Relaxed surfaces of Li3AlP2 (Cmce)

Miller indices refer to the conventional cell with roughly a = 11.4 Å, b = 11.7 Å, c = 5.8 Å. A slab's termination, or an adsorbate's site, needn't be the most stable one. Unless it was free, the lattice is the bulk crystal's, which may come from another functional.

A (221) slab (16 Al, 48 Li and 32 P atoms), relaxed in r2SCAN+rVV10:
96
Lattice="8.1898 0 0 0.1596 14.1872 0 0 0 26.0142" pbc="T T F"
Li 1.1 1.762 7.043
Li 3.275 5.203 7.054
Li 1.222 8.787 7.139
Li 3.336 12.396 7.111
Li 5.28 1.882 7.349
Li 7.397 12.521 7.342
Al 7.287 5.375 7.585
Al 5.341 8.881 7.61
P 3.352 9.91 7.742
P 5.326 6.547 7.829
P 1.159 6.289 7.892
P 1.338 13.648 7.904
P 3.126 2.895 8.039
P 7.359 3.149 8.04
P 7.321 10.026 8.019
P 5.308 13.749 8.138
Li 1.376 11.231 8.701
Al 3.051 0.557 8.782
Li 3.106 7.611 8.836
Li 5.213 11.353 8.759
Li 7.362 0.671 8.854
Al 1.257 4.06 8.886
Li 7.508 7.736 8.928
Li 5.127 4.148 9.002
Li 3.335 10 10.325
Li 1.204 13.476 10.44
Li 1.082 6.521 10.467
Li 5.323 6.64 10.533
Al 7.292 10.112 10.453
Al 5.391 13.59 10.524
Li 3.239 2.873 10.572
Li 7.195 3.009 10.63
P 3.2 0.45 11.187
P 1.156 11.017 11.246
P 1.194 4.167 11.28
P 5.383 11.295 11.275
P 7.152 0.562 11.41
P 3.131 7.626 11.385
P 7.359 7.903 11.4
P 5.161 4.284 11.507
Li 1.159 1.674 12.067
Li 5.106 1.809 12.123
Al 3.117 5.345 12.124
Li 3.179 12.288 12.142
Li 7.313 5.466 12.185
Al 1.22 8.842 12.206
Li 7.429 12.385 12.23
Li 5.197 8.945 12.29
Li 3.152 0.511 13.724
Al 7.13 0.615 13.808
Li 1.036 3.99 13.829
Li 1.08 11.258 13.784
Al 5.232 4.111 13.89
Li 3.244 7.648 13.891
Li 7.191 7.783 13.947
Li 5.33 11.356 13.872
P 3.188 5.172 14.507
P 0.99 1.554 14.614
P 5.219 1.83 14.63
P 1.198 8.895 14.604
P 7.156 5.29 14.734
P 3.126 12.349 14.739
P 5.149 9.007 14.828
P 7.353 12.627 14.768
Li 1.155 6.447 15.384
Li 5.111 6.583 15.442
Li 3.026 2.816 15.481
Li 7.267 2.936 15.548
Al 3.118 10.054 15.49
Li 7.305 10.167 15.574
Al 1.217 13.532 15.561
Li 5.174 13.644 15.689
Li 3.223 5.308 17.012
Li 0.842 1.721 17.086
Al 7.093 5.397 17.128
Li 5.244 1.845 17.178
Li 0.988 8.786 17.161
Al 5.298 8.9 17.232
Li 3.296 12.29 17.255
Li 7.133 12.413 17.314
P 3.201 9.895 17.876
P 0.99 6.307 17.974
P 5.223 6.562 17.975
P 1.188 13.618 17.995
P 7.191 3.168 18.122
P 7.171 9.995 18.11
P 3.024 2.909 18.185
P 5.157 13.733 18.272
Al 3.008 0.575 18.404
Al 1.062 4.082 18.429
Li 3.07 7.574 18.665
Li 1.112 11.123 18.672
Li 7.127 0.67 18.875
Li 5.173 11.247 18.903
Li 5.075 4.253 18.96
Li 7.249 7.695 18.971

A (010) slab (8 Al, 24 Li and 16 P atoms), relaxed in r2SCAN+rVV10:
48
Lattice="5.7929 0 0 0 11.4687 0 0 0 25.5811" pbc="T T F"
Li 1.028 2.367 7.614
Li 1.884 8.101 7.614
Li 4.475 5.445 7.669
Li 4.229 11.179 7.669
P 1.716 0.016 8.378
P 4.42 2.868 8.426
P 1.195 5.75 8.378
P 4.284 8.602 8.426
Al 2.952 1.507 9.8
Al 0.029 4.224 9.842
Li 2.88 4.366 9.765
Al 5.752 7.241 9.8
Al 2.882 9.959 9.842
Li 0.031 10.1 9.765
Li 0.047 1.311 9.875
Li 2.864 7.045 9.875
P 1.489 2.866 11.182
P 4.537 5.723 11.193
P 1.422 8.6 11.182
P 4.167 11.457 11.193
Li 5.692 1.426 12.668
Li 3.004 4.315 12.66
Li 3.012 7.161 12.668
Li 5.7 10.049 12.66
Li 2.804 1.419 12.826
Li 0.115 4.308 12.816
Li 0.107 7.154 12.826
Li 2.796 10.043 12.816
P 1.27 0.011 14.291
P 4.32 2.869 14.303
P 1.641 5.745 14.291
P 4.384 8.603 14.303
Al 5.779 1.51 15.644
Li 5.761 4.424 15.611
Al 2.924 7.244 15.644
Li 2.943 10.159 15.611
Li 2.927 1.369 15.72
Al 2.856 4.228 15.686
Li 5.777 7.103 15.72
Al 0.055 9.962 15.686
P 1.389 2.868 17.059
P 4.092 5.72 17.107
P 1.523 8.602 17.059
P 4.612 11.454 17.107
Li 1.332 0.287 17.822
Li 1.579 6.022 17.822
Li 4.784 3.375 17.871
Li 3.92 9.11 17.871

A (110) slab (8 Al, 24 Li and 16 P atoms), relaxed in r2SCAN+rVV10:
48
Lattice="5.7929 0 0 0 8.1898 0 0 0 28.5387" pbc="T T F"
Li 0.046 3.178 6.822
P 4.112 5.005 7.024
Li 5.497 7.006 7.137
P 4.373 1.049 7.164
Li 2.865 7.141 7.21
Al 3.239 3.023 7.568
P 1.438 2.979 9.045
Li 5.632 5.005 9.044
Al 5.782 1.056 9.076
Li 2.892 0.879 9.238
Li 2.792 5.222 9.215
P 1.219 7.198 9.171
P 4.569 0.985 11.146
Li 3.03 3.027 11.143
Li 2.897 7.254 11.13
Al 5.791 7.129 11.239
Li 0.121 3.148 11.275
P 4.345 5.215 11.285
Li 3.019 1.03 13.174
Al 2.898 5.234 13.197
P 1.448 7.152 13.16
Li 0.123 1.149 13.3
P 1.669 3.19 13.293
Li 0 5.11 13.325
Li 0 3.239 15.213
P 4.124 5.16 15.246
Li 5.67 7.2 15.239
Al 2.895 3.116 15.342
P 4.345 1.197 15.379
Li 2.774 7.319 15.364
Al 0.002 1.22 17.3
P 1.448 3.134 17.253
Li 5.672 5.202 17.264
Li 2.896 1.095 17.409
Li 2.763 5.322 17.396
P 1.224 7.364 17.393
Li 3.001 3.128 19.324
Li 2.901 7.47 19.301
P 4.574 1.152 19.368
Li 0.161 3.344 19.495
P 4.355 5.37 19.494
Al 0.011 7.294 19.463
Al 2.554 5.326 20.971
Li 2.928 1.209 21.329
Li 0.296 1.343 21.402
P 1.42 7.301 21.375
P 1.681 3.345 21.515
Li 5.747 5.172 21.716
